Relaxed structures from a DFT study of these cases:
- Sn on In's site with added H near the interface of amorphous Al2O3 on amorphous In3GaZn2O8
- Sn on In's site near the interface of amorphous Al2O3 on amorphous In3GaZn2O8

They can include metastable forms and reference structures, such as a clean host or a free molecule. Learned potentials proposed many of the starting structures, and made any amorphous part.

A periodic cell (Al52Ga10HIn29O158SnZn20, charge +2), relaxed in r2SCAN:
271
Lattice="11 0 0 0 11 0 0 0 26.1985" pbc="T T T"
O 0.37 10.13 0.206
In 8.308 3.5 0.312
O 7.523 9.443 0.296
In 2.529 3.752 0.61
O 5.578 7.111 0.636
Zn 6.851 0.189 0.831
Zn 3.56 0.358 0.766
O 9.26 5.187 0.987
Ga 5.736 5.226 1.057
In 3.505 7.455 1.112
In 9.409 9.165 1.108
O 5.96 3.176 1.176
O 1.361 7.782 1.196
In 0.104 6.089 1.392
O 3.857 5.199 1.453
Zn 0.003 2.48 1.585
O 9.136 2.275 1.749
O 3.295 9.696 1.75
O 3.308 2.035 1.947
Zn 1.349 9.765 1.946
O 1.038 3.995 2.272
O 9.437 7.521 2.441
O 5.824 0.095 2.518
O 0.802 0.833 2.557
O 8.868 10.555 2.61
Zn 8.468 5.723 2.665
In 5.335 2.136 2.822
O 6.531 5.613 2.791
O 3.998 7.284 3.193
Ga 2.293 1.536 3.438
Zn 4.137 5.168 3.424
Ga 10.332 0.121 3.57
Zn 8.841 2.741 3.564
O 0.594 6.54 3.623
O 0.281 9.472 3.649
In 4.317 9.493 3.573
O 7.138 1.945 4.013
O 9.42 4.524 4.02
Ga 10.226 7.769 4.121
In 7.306 10.683 4.148
O 3.354 0.285 4.338
O 4.678 3.493 4.295
In 0.633 4.477 4.293
Zn 2.343 7.129 4.256
O 6.158 8.951 4.312
In 6.464 6.903 4.568
O 10.042 1.526 4.704
O 1.725 2.593 4.849
O 2.692 5.315 4.863
O 8.58 7.146 5.058
O 3.04 8.651 5.296
Zn 1.284 9.5 5.328
O 8.955 10.118 5.509
In 6.262 2.798 5.72
O 6.789 4.978 5.671
O 10.955 8.117 5.909
In 8.929 5.038 6.043
In 3.16 3.775 6.09
O 6.708 0.563 6.178
Zn 3.583 0.385 6.252
O 0.076 4.818 6.311
Zn 0.928 1.681 6.403
In 8.984 1.021 6.489
O 4.41 2.154 6.622
O 5.579 7.202 6.57
O 8.123 3.014 6.821
In 9 8.458 6.837
O 1.551 10.704 6.826
Zn 0.423 6.544 7.045
In 3.882 8.173 7.189
Zn 5.909 5.442 7.339
H 6.484 8.16 7.37
O 4.416 10.26 7.617
O 10.547 1.66 7.68
O 2.026 2.848 7.658
O 9.371 6.48 7.651
O 1.834 7.753 7.888
O 7.098 8.772 7.926
O 4.212 4.686 8.017
Sn 6.354 10.865 8.036
Ga 1.004 9.511 8.151
O 8.287 0.29 8.397
In 3.896 2.572 8.692
O 10.241 9.162 8.698
O 5.948 1.743 8.847
In 7.767 2.888 8.9
O 6.844 4.863 8.98
In 0.371 3.011 9.066
Zn 8.681 5.649 9.251
O 4.447 8.053 9.314
O 9.496 3.902 9.665
Zn 2.219 7.511 9.846
O 1.783 9.658 9.834
O 3.238 1.038 9.93
In 3.914 10.08 9.929
In 4.824 5.208 10.049
O 6.072 10.301 10.041
In 9.317 0.117 10.144
In 6.556 8.247 10.2
O 1.882 3.717 10.342
Ga 10.167 8.089 10.29
O 8.478 7.272 10.377
O 10.845 1.415 10.469
O 0.48 6.883 10.584
Zn 1.486 0.47 10.668
O 4.626 3.229 10.674
O 7.955 1.72 10.786
Zn 5.963 1.682 10.92
O 3.189 6.319 11.02
O 6.009 6.426 11.246
O 9.87 9.541 11.466
Ga 3.008 2.774 11.59
In 1.429 5.299 11.822
In 9.284 2.899 11.858
O 3.712 9.531 12.022
Zn 7.928 6.31 12.118
O 2.126 1.303 12.319
In 4.473 7.443 12.319
O 10.893 3.966 12.396
O 7.968 4.468 12.532
O 6.255 8.673 12.476
O 5.298 1.262 12.666
O 2.939 4.126 12.826
Zn 5.426 10.383 12.863
O 10.016 1.373 13.288
Ga 9.911 8.983 13.262
O 8.662 7.595 13.401
Ga 0.84 1.434 13.602
O 0.602 8.367 13.684
In 2.425 9.456 13.658
O 0.903 5.667 13.97
O 3.396 7.526 14.002
Al 10.966 4.218 14.127
Ga 5.874 2.087 14.191
O 5.684 3.923 14.198
Al 7.546 4.209 14.24
O 7.694 2.4 14.427
Zn 3.838 4.488 14.393
In 7.118 8.482 14.528
O 1.294 10.944 14.575
O 0.929 2.878 14.728
O 6.28 10.391 14.654
O 9.383 9.916 14.785
O 9.421 4.509 14.925
Al 0.73 7.082 14.917
In 9.13 1.075 15.213
O 7.274 5.717 15.295
O 3.041 9.377 15.707
O 10.175 7.245 15.802
O 5.222 1.565 15.891
O 4.038 5.769 15.908
Al 8.963 5.938 15.917
Al 3.625 7.631 15.865
O 5.611 7.68 15.898
O 1.897 6.877 16.192
Al 6.108 0.046 16.268
O 2.995 3.526 16.269
Al 9.742 8.95 16.28
Al 1.803 10.515 16.282
Al 5.771 5.845 16.363
Al 1.206 2.64 16.498
O 8.055 8.475 16.584
O 10.367 2.062 16.68
Al 2.349 5.19 16.694
O 7.789 0.391 16.766
O 2.035 1.14 16.876
Al 4.524 2.86 16.943
O 0.255 9.709 16.931
O 0.62 4.309 17.038
O 5.739 4.165 17.184
Al 9.761 3.554 17.446
O 5.469 9.84 17.381
O 8.865 5.125 17.478
Al 6.525 8.278 17.468
O 3.835 7.753 17.847
O 8.024 2.857 17.851
O 6.61 6.409 17.937
Al 7.254 4.436 18.105
O 2.565 10.246 18.203
Al 7.892 1.195 18.345
O 4.19 2.018 18.434
O 2.524 5.307 18.443
Al 4.071 9.405 18.354
Al 2.516 1.125 18.711
Al 0.803 9.611 18.677
O 1.401 2.572 18.808
Al 2.695 6.965 18.946
Al 1.098 4.372 19.104
O 6.449 0.585 19.183
O 10.165 3.489 19.233
O 1.305 7.991 19.16
O 6.81 8.555 19.229
O 10.134 9.089 19.298
O 9.308 0.868 19.368
O 0.013 5.739 19.496
O 0.774 0.204 19.569
Al 10.865 1.844 19.557
Al 7.194 6.822 19.673
Al 5.045 1.538 19.947
O 7.482 4.745 19.862
Al 10.647 7.437 19.934
Al 9.408 5.043 20.028
O 8.899 6.814 20.052
O 4.513 9.37 20.144
Al 6.364 9.99 20.304
Al 9.456 10.348 20.288
O 3.34 0.875 20.392
O 3.421 6.791 20.537
O 5.875 2.849 20.935
O 1.841 4.307 20.888
O 5.912 6.405 20.854
O 7.951 10.206 21.101
O 0.418 1.907 21.292
Al 6.093 4.658 21.299
Al 4.804 7.775 21.29
O 5.539 0.369 21.415
Al 0.927 0.192 21.476
Al 3.769 10.484 21.502
Al 2.937 5.501 21.627
O 0.139 7.429 21.647
O 2.056 9.833 21.571
O 9.756 4.673 21.736
O 10.39 10.405 21.764
O 6.152 8.775 21.966
Al 1.381 3.093 22.086
O 4.351 4.579 22.202
Al 6.413 1.715 22.26
Al 1.693 8.157 22.408
Al 0.144 5.766 22.569
O 3.623 8.282 22.59
O 8.107 2.15 22.697
Al 7.556 9.5 22.668
O 7.144 4.786 22.814
O 1.92 6.322 22.799
Al 8.703 3.878 22.912
O 2.772 2.393 22.98
O 0.691 4.068 23.317
O 3.945 10.895 23.336
O 0.98 0.424 23.468
Al 4.119 3.407 23.518
O 8.987 8.857 23.498
Al 10.454 9.986 23.46
O 5.559 2.368 23.692
O 7.021 10.972 23.653
Al 2.621 0.872 23.897
O 0.745 8.801 23.888
O 10.132 5.952 24.007
O 5.012 6.403 24.095
Al 8.334 1.216 24.24
Al 6.555 5.71 24.236
Al 4.121 7.857 24.213
Al 5.367 10.737 24.383
Al 9.297 7.371 24.493
O 9.782 0.283 24.592
O 9.275 3.502 24.561
O 5.367 9.037 24.839
Al 10.969 4.102 24.906
O 7.581 7.052 24.854
O 3.991 3.39 25.303
Al 0.469 0.714 25.359
O 2.812 8.037 25.367
O 2.3 0.768 25.587
Al 5.664 2.583 25.607
O 6.565 4.548 25.581
O 7.423 1.747 25.668
Al 1.023 8.447 25.651
O 0.344 2.459 25.829
Al 6.548 8.152 25.831
O 5.16 0.73 25.856
O 10.254 7.833 25.898
O 1.049 5.039 25.979

A periodic cell (Al52Ga10HIn29O158SnZn20, charge +2), relaxed in r2SCAN:
271
Lattice="11 0 0 0 11 0 0 0 26.1985" pbc="T T T"
O 0.394 10.127 0.197
In 8.315 3.501 0.322
O 7.554 9.434 0.272
In 2.545 3.747 0.587
O 5.605 7.112 0.646
Zn 6.898 0.208 0.732
Zn 3.57 0.394 0.758
O 9.305 5.169 1
Ga 5.755 5.219 1.072
In 3.528 7.458 1.091
In 9.446 9.141 1.057
O 6.002 3.164 1.187
O 1.378 7.785 1.192
O 3.865 5.213 1.408
In 0.141 6.085 1.42
Zn 10.989 2.543 1.595
O 3.319 9.727 1.735
O 9.118 2.299 1.806
O 3.343 2.082 1.93
Zn 1.377 9.747 1.936
O 1.054 4.028 2.295
O 5.949 0.141 2.432
O 9.456 7.533 2.434
O 0.897 0.883 2.516
O 8.967 10.562 2.529
Zn 8.498 5.739 2.664
In 5.364 2.104 2.833
O 6.574 5.604 2.785
O 3.931 7.287 3.177
Zn 4.044 5.213 3.378
Ga 10.422 0.186 3.458
Ga 2.351 1.613 3.451
Zn 8.78 2.724 3.62
O 0.295 9.511 3.645
In 4.271 9.485 3.579
O 0.572 6.563 3.672
In 7.387 10.538 3.948
O 9.403 4.513 4.059
Ga 10.205 7.802 4.138
O 6.168 8.896 4.068
O 4.75 3.6 4.163
O 3.566 0.427 4.274
O 7.112 1.834 4.266
In 0.633 4.472 4.322
Zn 2.322 7.167 4.318
In 6.418 6.913 4.532
O 10.092 1.546 4.611
O 2.664 5.323 4.847
O 1.782 2.617 4.896
O 8.548 7.227 5.046
O 2.994 8.762 5.264
Zn 1.214 9.54 5.378
In 6.248 3.228 5.618
O 8.762 10.228 5.573
H 6.582 0.899 5.727
O 6.891 5.178 5.764
O 10.842 8.203 5.936
O 6.165 0.094 6.077
Zn 4.104 0.519 6.115
In 8.996 5.123 6.068
In 3.112 3.93 6.228
O 0.125 4.898 6.34
O 5.235 7.086 6.324
In 9.149 1.116 6.431
Zn 1.143 1.613 6.495
O 4.547 2.387 6.572
O 8.072 2.979 6.739
In 8.843 8.493 6.875
O 1.373 10.694 6.877
Zn 0.39 6.648 7.074
In 3.88 8.304 7.197
Zn 5.87 5.661 7.414
O 10.613 1.863 7.598
O 2.11 2.842 7.718
O 9.361 6.527 7.678
O 4.33 10.371 7.725
O 1.802 7.817 7.89
O 4.195 4.736 8.061
O 7.147 8.861 8.132
Sn 6.369 10.759 8.149
Ga 0.942 9.53 8.216
O 8.26 0.498 8.29
In 3.974 2.56 8.697
O 5.938 1.686 8.821
In 7.755 2.848 8.842
O 10.169 9.238 8.781
O 6.832 4.864 8.929
In 0.382 3.059 9.098
Zn 8.656 5.644 9.265
O 4.378 8.11 9.321
O 9.457 3.89 9.642
Zn 2.262 7.519 9.838
O 1.748 9.694 9.879
O 3.21 1.117 10.015
In 3.868 10.136 9.982
In 9.3 0.077 10.067
In 4.821 5.194 10.089
In 6.569 8.249 10.161
O 6.033 10.341 10.167
Ga 10.163 8.084 10.338
O 10.801 1.413 10.412
O 1.885 3.736 10.357
O 8.5 7.235 10.419
O 0.512 6.903 10.576
Zn 1.428 0.478 10.702
O 4.672 3.216 10.678
O 7.955 1.683 10.761
Zn 5.985 1.639 10.938
O 3.202 6.319 11.044
O 6.014 6.45 11.22
O 9.841 9.552 11.489
Ga 3.022 2.719 11.562
In 9.268 2.883 11.836
In 1.447 5.294 11.831
Zn 7.93 6.303 12.134
O 3.709 9.541 12.051
O 2.086 1.289 12.338
In 4.481 7.462 12.325
O 10.864 3.983 12.373
O 7.948 4.452 12.529
O 6.26 8.657 12.507
O 5.275 1.26 12.681
O 2.947 4.079 12.809
Zn 5.442 10.379 12.868
O 10 1.385 13.294
Ga 9.898 8.985 13.275
O 8.668 7.58 13.43
Ga 0.818 1.428 13.625
O 0.593 8.363 13.688
In 2.412 9.458 13.669
O 0.909 5.656 13.97
O 3.389 7.525 14.005
Al 10.947 4.217 14.105
Ga 5.859 2.087 14.2
O 5.675 3.923 14.21
Al 7.537 4.204 14.241
O 7.678 2.397 14.442
Zn 3.824 4.48 14.378
In 7.112 8.476 14.536
O 1.273 10.938 14.595
O 0.915 2.889 14.727
O 6.29 10.393 14.664
O 9.381 9.917 14.8
O 9.412 4.513 14.918
Al 0.727 7.074 14.916
In 9.115 1.072 15.217
O 7.265 5.712 15.298
O 3.034 9.376 15.717
O 10.177 7.239 15.811
O 5.214 1.56 15.901
O 4.03 5.762 15.902
Al 8.956 5.94 15.914
Al 3.619 7.627 15.863
O 5.604 7.675 15.905
O 1.892 6.872 16.195
Al 6.107 0.046 16.275
O 2.986 3.521 16.27
Al 9.741 8.944 16.288
Al 1.794 10.514 16.293
Al 5.762 5.839 16.362
Al 1.198 2.641 16.491
O 8.054 8.463 16.592
O 10.36 2.062 16.68
Al 2.349 5.187 16.693
O 7.787 0.388 16.778
O 2.022 1.141 16.885
Al 4.517 2.859 16.946
O 0.251 9.704 16.945
O 0.618 4.303 17.055
O 5.73 4.164 17.192
Al 9.756 3.552 17.449
O 5.468 9.838 17.386
O 8.862 5.124 17.477
Al 6.52 8.273 17.47
O 3.832 7.752 17.849
O 8.019 2.857 17.856
O 6.606 6.404 17.941
Al 7.249 4.438 18.104
O 2.561 10.248 18.212
Al 7.89 1.197 18.351
O 4.183 2.017 18.439
O 2.526 5.303 18.444
Al 4.066 9.403 18.352
Al 2.512 1.128 18.715
Al 0.801 9.608 18.685
O 1.4 2.57 18.83
Al 2.693 6.962 18.944
Al 1.095 4.371 19.096
O 6.446 0.585 19.188
O 10.159 3.487 19.237
O 1.305 7.989 19.169
O 6.809 8.553 19.232
O 10.134 9.086 19.309
O 9.305 0.871 19.376
O 0.012 5.737 19.494
O 0.766 0.201 19.578
Al 10.863 1.846 19.566
Al 7.196 6.822 19.671
Al 5.04 1.537 19.947
O 7.483 4.744 19.863
Al 10.646 7.434 19.937
Al 9.408 5.041 20.026
O 8.9 6.812 20.057
O 4.514 9.37 20.145
Al 6.366 9.991 20.302
Al 9.46 10.351 20.291
O 3.337 0.874 20.398
O 3.424 6.793 20.535
O 5.875 2.849 20.93
O 1.837 4.314 20.893
O 5.916 6.406 20.854
O 7.953 10.205 21.1
O 0.417 1.906 21.302
Al 6.098 4.659 21.292
Al 4.81 7.777 21.281
O 5.539 0.368 21.419
Al 0.93 0.191 21.475
Al 3.769 10.48 21.501
Al 2.944 5.501 21.623
O 2.055 9.83 21.571
O 9.763 4.674 21.736
O 0.143 7.419 21.651
O 10.39 10.409 21.771
O 6.156 8.774 21.971
Al 1.387 3.092 22.086
Al 6.422 1.716 22.249
O 4.359 4.582 22.197
Al 1.699 8.152 22.401
Al 0.159 5.754 22.56
O 3.63 8.282 22.584
O 8.119 2.148 22.679
Al 7.565 9.496 22.666
O 7.149 4.784 22.81
O 1.931 6.32 22.801
Al 8.706 3.876 22.904
O 2.783 2.393 22.974
O 0.698 4.06 23.323
O 3.941 10.89 23.337
O 0.986 0.423 23.478
Al 4.133 3.405 23.507
O 8.998 8.851 23.497
Al 10.466 9.986 23.464
O 5.577 2.374 23.682
O 7.035 10.971 23.65
Al 2.626 0.879 23.897
O 0.758 8.799 23.881
O 10.155 5.932 24.013
O 5.025 6.405 24.104
Al 8.351 1.222 24.221
Al 6.563 5.702 24.235
Al 4.137 7.862 24.203
Al 5.374 10.737 24.367
Al 9.313 7.357 24.477
O 9.788 0.28 24.597
O 9.267 3.507 24.557
O 5.382 9.038 24.837
Al 10.955 4.135 24.903
O 7.599 7.038 24.852
O 4.012 3.395 25.291
Al 0.472 0.73 25.364
O 2.829 8.043 25.359
O 2.301 0.817 25.591
Al 5.68 2.594 25.599
O 6.573 4.54 25.582
Al 1.044 8.44 25.638
O 7.447 1.751 25.653
O 5.167 0.743 25.829
O 0.309 2.471 25.847
Al 6.564 8.145 25.823
O 10.285 7.811 25.875
O 1.062 5.037 25.986

A periodic cell (Al52Ga10HIn29O158SnZn20, charge +2), relaxed in r2SCAN:
271
Lattice="11 0 0 0 11 0 0 0 26.1985" pbc="T T T"
O 0.37 10.136 0.207
In 8.314 3.498 0.306
O 7.533 9.446 0.279
In 2.538 3.75 0.605
O 5.587 7.116 0.635
Zn 6.869 0.196 0.808
Zn 3.561 0.374 0.762
O 9.273 5.176 0.992
Ga 5.746 5.229 1.054
In 3.507 7.45 1.095
In 9.41 9.163 1.105
O 5.981 3.181 1.169
O 1.363 7.786 1.194
O 3.862 5.207 1.43
In 0.113 6.089 1.401
Zn 0.024 2.485 1.581
O 9.155 2.263 1.733
O 3.301 9.703 1.731
O 3.316 2.053 1.936
Zn 1.359 9.764 1.942
O 1.051 3.991 2.287
O 9.446 7.516 2.434
O 5.862 0.108 2.489
O 0.86 0.84 2.555
O 8.88 10.543 2.615
Zn 8.471 5.73 2.659
In 5.346 2.128 2.806
O 6.54 5.62 2.791
O 3.982 7.284 3.178
Zn 4.123 5.182 3.403
Ga 10.362 0.146 3.514
Ga 2.334 1.57 3.463
Zn 8.842 2.75 3.537
In 4.32 9.483 3.543
O 0.59 6.532 3.626
O 0.282 9.482 3.65
O 7.153 1.945 4.039
O 9.414 4.53 4.03
Ga 10.23 7.771 4.114
In 7.301 10.695 4.148
O 4.703 3.525 4.234
O 6.172 8.942 4.236
O 3.498 0.352 4.301
In 0.636 4.457 4.307
Zn 2.333 7.144 4.253
O 10.051 1.544 4.634
In 6.462 6.922 4.561
O 1.759 2.588 4.896
O 2.692 5.33 4.853
O 8.576 7.176 5.054
O 3.03 8.68 5.272
Zn 1.272 9.515 5.345
O 8.863 10.189 5.588
In 6.292 2.952 5.651
O 6.804 5.059 5.71
O 10.926 8.124 5.903
Zn 4.274 0.504 6.04
In 8.951 5.078 6.045
O 6.355 0.434 6.101
In 3.133 3.856 6.147
O 0.093 4.846 6.319
In 9.114 1.092 6.463
Zn 1.131 1.583 6.512
O 4.512 2.363 6.636
O 5.552 7.271 6.571
O 8.118 2.994 6.782
In 8.986 8.473 6.837
O 1.361 10.653 6.86
Zn 0.424 6.57 7.055
In 3.848 8.259 7.192
Zn 5.873 5.521 7.37
H 6.463 8.183 7.37
O 10.61 1.776 7.649
O 2.081 2.869 7.706
O 9.365 6.497 7.661
O 4.373 10.329 7.656
O 1.807 7.771 7.907
O 7.094 8.778 7.942
Sn 6.367 10.847 8.045
O 4.179 4.771 8.054
Ga 0.945 9.504 8.2
O 8.283 0.392 8.327
In 3.937 2.584 8.706
O 10.172 9.184 8.751
O 5.945 1.724 8.862
In 7.759 2.877 8.874
O 6.833 4.857 8.964
In 0.378 3.051 9.087
Zn 8.657 5.649 9.252
O 4.42 8.096 9.324
O 9.474 3.904 9.662
Zn 2.217 7.534 9.864
O 1.766 9.675 9.86
In 3.904 10.124 9.935
O 3.231 1.086 9.985
In 9.3 0.106 10.108
In 4.799 5.226 10.07
O 6.096 10.305 10.051
In 6.539 8.252 10.223
Ga 10.137 8.082 10.329
O 10.822 1.416 10.447
O 1.875 3.738 10.364
O 8.455 7.26 10.393
O 0.471 6.896 10.598
Zn 1.461 0.479 10.685
O 4.637 3.245 10.683
O 7.955 1.708 10.776
Zn 5.974 1.699 10.938
O 3.175 6.34 11.043
O 5.993 6.434 11.258
O 9.833 9.551 11.479
Ga 3.008 2.758 11.585
In 9.277 2.895 11.849
In 1.427 5.305 11.839
O 3.707 9.551 12.031
Zn 7.917 6.302 12.132
O 2.101 1.304 12.333
In 4.46 7.463 12.334
O 10.874 3.98 12.398
O 7.955 4.459 12.537
O 6.244 8.681 12.489
O 5.287 1.274 12.673
O 2.936 4.113 12.826
Zn 5.416 10.395 12.875
O 10.002 1.384 13.296
Ga 9.895 8.992 13.272
O 8.652 7.596 13.41
Ga 0.823 1.441 13.618
O 0.589 8.374 13.685
In 2.41 9.472 13.661
O 0.898 5.669 13.981
O 3.373 7.538 14.008
Al 10.95 4.224 14.129
Ga 5.863 2.094 14.202
O 5.675 3.93 14.209
Al 7.538 4.211 14.248
O 7.681 2.404 14.443
Zn 3.825 4.487 14.394
In 7.109 8.489 14.535
O 1.272 10.948 14.587
O 0.916 2.889 14.736
O 6.273 10.399 14.661
O 9.37 9.922 14.795
O 9.409 4.517 14.931
Al 0.722 7.09 14.92
In 9.12 1.081 15.22
O 7.263 5.723 15.298
O 3.033 9.389 15.71
O 10.168 7.252 15.806
O 5.211 1.57 15.899
O 4.026 5.776 15.906
Al 8.952 5.949 15.921
Al 3.613 7.64 15.868
O 5.6 7.686 15.899
O 1.886 6.887 16.199
Al 6.1 0.053 16.276
O 2.984 3.533 16.273
Al 9.734 8.955 16.288
Al 1.792 10.522 16.288
Al 5.759 5.85 16.363
Al 1.197 2.647 16.505
O 8.047 8.474 16.589
O 10.358 2.069 16.687
Al 2.34 5.199 16.694
O 7.782 0.395 16.773
O 2.027 1.147 16.88
Al 4.513 2.868 16.948
O 0.246 9.714 16.938
O 0.611 4.318 17.045
O 5.727 4.173 17.189
Al 9.752 3.563 17.448
O 5.462 9.845 17.384
O 8.856 5.135 17.482
Al 6.514 8.281 17.471
O 3.827 7.761 17.848
O 8.015 2.865 17.852
O 6.599 6.414 17.939
Al 7.244 4.445 18.106
O 2.556 10.253 18.207
Al 7.885 1.204 18.348
O 4.179 2.025 18.439
O 2.518 5.314 18.443
Al 4.062 9.411 18.355
Al 2.507 1.132 18.714
Al 0.796 9.617 18.682
O 1.393 2.579 18.81
Al 2.688 6.971 18.946
Al 1.091 4.38 19.103
O 6.441 0.592 19.183
O 10.156 3.496 19.235
O 1.299 7.998 19.165
O 6.804 8.56 19.23
O 10.127 9.095 19.301
O 9.3 0.877 19.371
O 0.007 5.746 19.497
O 0.766 0.212 19.571
Al 10.857 1.853 19.559
Al 7.189 6.829 19.673
Al 5.037 1.543 19.948
O 7.476 4.752 19.863
Al 10.64 7.444 19.937
Al 9.402 5.05 20.029
O 8.893 6.821 20.055
O 4.507 9.376 20.144
Al 6.359 9.996 20.303
Al 9.451 10.357 20.288
O 3.331 0.88 20.395
O 3.419 6.797 20.535
O 5.871 2.854 20.932
O 1.838 4.314 20.887
O 5.908 6.411 20.854
O 7.946 10.212 21.099
O 0.413 1.916 21.294
Al 6.09 4.663 21.296
Al 4.801 7.781 21.286
O 5.534 0.374 21.414
Al 0.923 0.2 21.477
Al 3.763 10.485 21.502
Al 2.936 5.507 21.625
O 0.134 7.434 21.65
O 2.049 9.838 21.568
O 9.755 4.681 21.738
O 10.384 10.415 21.765
O 6.148 8.78 21.965
Al 1.38 3.1 22.085
O 4.35 4.585 22.198
Al 6.413 1.719 22.254
Al 1.689 8.163 22.406
Al 0.145 5.77 22.568
O 3.62 8.292 22.585
O 8.108 2.152 22.689
Al 7.554 9.502 22.665
O 7.143 4.789 22.81
O 1.921 6.33 22.796
Al 8.701 3.88 22.909
O 2.773 2.399 22.976
O 0.695 4.076 23.317
O 3.942 10.899 23.334
O 0.981 0.432 23.464
Al 4.121 3.411 23.513
O 8.986 8.859 23.494
Al 10.451 9.989 23.458
O 7.021 10.975 23.648
O 5.562 2.374 23.685
Al 2.621 0.88 23.894
O 0.744 8.808 23.887
O 10.141 5.955 24.012
O 5.013 6.411 24.091
Al 8.336 1.217 24.23
Al 6.555 5.715 24.231
Al 4.121 7.865 24.206
Al 5.366 10.742 24.378
Al 9.299 7.374 24.49
O 9.782 0.285 24.588
O 9.277 3.507 24.555
O 7.583 7.055 24.848
O 5.366 9.043 24.837
Al 10.968 4.114 24.904
O 3.998 3.394 25.297
Al 0.469 0.719 25.355
O 2.809 8.039 25.359
O 2.299 0.776 25.584
Al 5.67 2.589 25.599
O 6.57 4.553 25.573
Al 1.022 8.451 25.649
O 7.428 1.75 25.658
O 5.161 0.74 25.847
O 0.344 2.465 25.824
Al 6.55 8.157 25.824
O 10.256 7.836 25.894
O 1.053 5.038 25.988
